Relaxed structures: Rb2PdH2

In Rb2PdH2, a fraction x of the Rb atoms was replaced by K. Every composition used one cell of 10 atoms with 4 of these sites, and the atoms and the lattice relaxed.

Rb2PdH2 (I4/mmm), relaxed in r2SCAN+D3(BJ):
{"group": "I4/mmm", "cell": {"a": 4.254, "c": 12.622}, "sites": [["H", "4e", 0, 0, 0.1338], ["Pd", "2a", 0, 0, 0], ["Rb", "4e", 0, 0, 0.3635]]}

KRb3Pd2H4 (Amm2), relaxed in PBEsol:
{"group": "Amm2", "cell": {"a": 5.937, "b": 5.94, "c": 12.587}, "sites": [["H", "2a", 0, 0, 0.1304], ["H", "2a", 0, 0, 0.863], ["H", "2b", 0.5, 0, 0.3684], ["H", "2b", 0.5, 0, 0.6365], ["K", "2b", 0.5, 0, 0.8687], ["Pd", "2a", 0, 0, 0.9965], ["Pd", "2b", 0.5, 0, 0.5018], ["Rb", "2a", 0, 0, 0.3623], ["Rb", "2a", 0, 0, 0.6354], ["Rb", "2b", 0.5, 0, 0.1369]]}

KRbPdH2 (Cmcm), relaxed in PBEsol:
{"group": "Cmcm", "cell": {"a": 5.883, "b": 12.455, "c": 5.868}, "sites": [["H", "4c", 0, 0.1085, 0.75], ["H", "4c", 0, 0.379, 0.75], ["K", "4c", 0, 0.1179, 0.25], ["Pd", "4c", 0, 0.2442, 0.75], ["Rb", "4c", 0, 0.3889, 0.25]]}

KRbPdH2 (Cmcm), relaxed in r2SCAN+D3(BJ):
{"group": "Cmcm", "cell": {"a": 5.891, "b": 12.378, "c": 5.871}, "sites": [["H", "4c", 0, 0.106, 0.75], ["H", "4c", 0, 0.3788, 0.75], ["K", "4c", 0, 0.1181, 0.25], ["Pd", "4c", 0, 0.243, 0.75], ["Rb", "4c", 0, 0.3906, 0.25]]}

K3RbPd2H4 (Amm2), relaxed in PBEsol:
{"group": "Amm2", "cell": {"a": 5.804, "b": 5.808, "c": 12.366}, "sites": [["H", "2a", 0, 0, 0.1326], ["H", "2a", 0, 0, 0.8597], ["H", "2b", 0.5, 0, 0.3669], ["H", "2b", 0.5, 0, 0.6389], ["K", "2a", 0, 0, 0.3653], ["K", "2a", 0, 0, 0.6336], ["K", "2b", 0.5, 0, 0.8661], ["Pd", "2a", 0, 0, 0.9959], ["Pd", "2b", 0.5, 0, 0.5022], ["Rb", "2b", 0.5, 0, 0.139]]}

K2PdH2 (I4/mmm), relaxed in r2SCAN:
{"group": "I4/mmm", "cell": {"a": 4.099, "c": 12.29}, "sites": [["H", "4e", 0, 0, 0.1377], ["K", "4e", 0, 0, 0.3648], ["Pd", "2a", 0, 0, 0]]}

K2PdH2 (I4/mmm), relaxed in PBEsol:
{"group": "I4/mmm", "cell": {"a": 4.054, "c": 12.241}, "sites": [["H", "4e", 0, 0, 0.1376], ["K", "4e", 0, 0, 0.3645], ["Pd", "2a", 0, 0, 0]]}
